Relaxed surfaces of Cu3TaTe4 (P-43m)

Miller indices refer to the conventional cell with roughly a = 6.0 Å. A slab's termination, or an adsorbate's site, needn't be the most stable one. Unless it was free, the lattice is the bulk crystal's, which may come from another functional.

A (100) slab (12 Cu, 4 Ta and 16 Te atoms), relaxed in r2SCAN:
32
Lattice="8.4316 0 0 0 8.4316 0 0 0 26.8241" pbc="T T F"
Cu 4.216 0 7.857
Te 1.998 0 8.939
Te 6.434 0 8.939
Te 2.137 4.216 8.871
Te 6.294 4.216 8.871
Cu 2.13 2.152 10.434
Cu 6.302 2.152 10.434
Ta 0 4.216 10.388
Cu 2.13 6.28 10.434
Cu 6.302 6.28 10.434
Ta 4.216 0 10.491
Te 0 2.051 11.94
Te 0 6.38 11.94
Te 4.216 2.166 11.989
Te 4.216 6.266 11.989
Cu 4.216 0 13.439
Cu 0 4.216 13.385
Te 2.166 4.216 14.835
Te 6.266 4.216 14.835
Te 2.051 0 14.884
Te 6.38 0 14.884
Ta 0 4.216 16.333
Ta 4.216 0 16.436
Cu 2.152 2.13 16.39
Cu 6.28 2.13 16.39
Cu 2.152 6.302 16.39
Cu 6.28 6.302 16.39
Te 0 1.998 17.885
Te 0 6.434 17.885
Te 4.216 2.137 17.953
Te 4.216 6.294 17.953
Cu 0 4.216 18.967

A (100) slab with CO added as an adsorbate (1 C, 12 Cu, 1 O, 4 Ta and 16 Te atoms), relaxed in r2SCAN with the first 21 atoms held:
34
Lattice="8.4316 0 0 0 8.4316 0 0 0 26.8241" pbc="T T F"
Cu 4.216 0 6.607
Te 2.137 4.216 7.621
Te 6.294 4.216 7.621
Te 1.998 0 7.689
Te 6.434 0 7.689
Ta 0 4.216 9.138
Ta 4.216 0 9.241
Cu 2.13 2.152 9.184
Cu 6.302 2.152 9.184
Cu 2.13 6.28 9.184
Cu 6.302 6.28 9.184
Te 0 2.051 10.69
Te 4.216 2.166 10.739
Te 4.216 6.266 10.739
Te 0 6.38 10.69
Cu 0 4.216 12.135
Cu 4.216 0 12.189
Te 2.051 0 13.634
Te 6.38 0 13.634
Te 2.166 4.216 13.585
Te 6.266 4.216 13.585
Cu 2.163 2.13 15.133
Cu 6.268 2.13 15.132
Ta 0 4.216 15.089
Cu 2.163 6.301 15.133
Cu 6.268 6.302 15.132
Ta 4.216 0 15.189
Te 8.431 2.041 16.626
Te 8.43 6.39 16.626
Te 4.216 2.136 16.709
Te 4.216 6.296 16.709
Cu 8.411 4.215 17.896
C 8.379 4.215 19.707
O 8.352 4.214 20.841
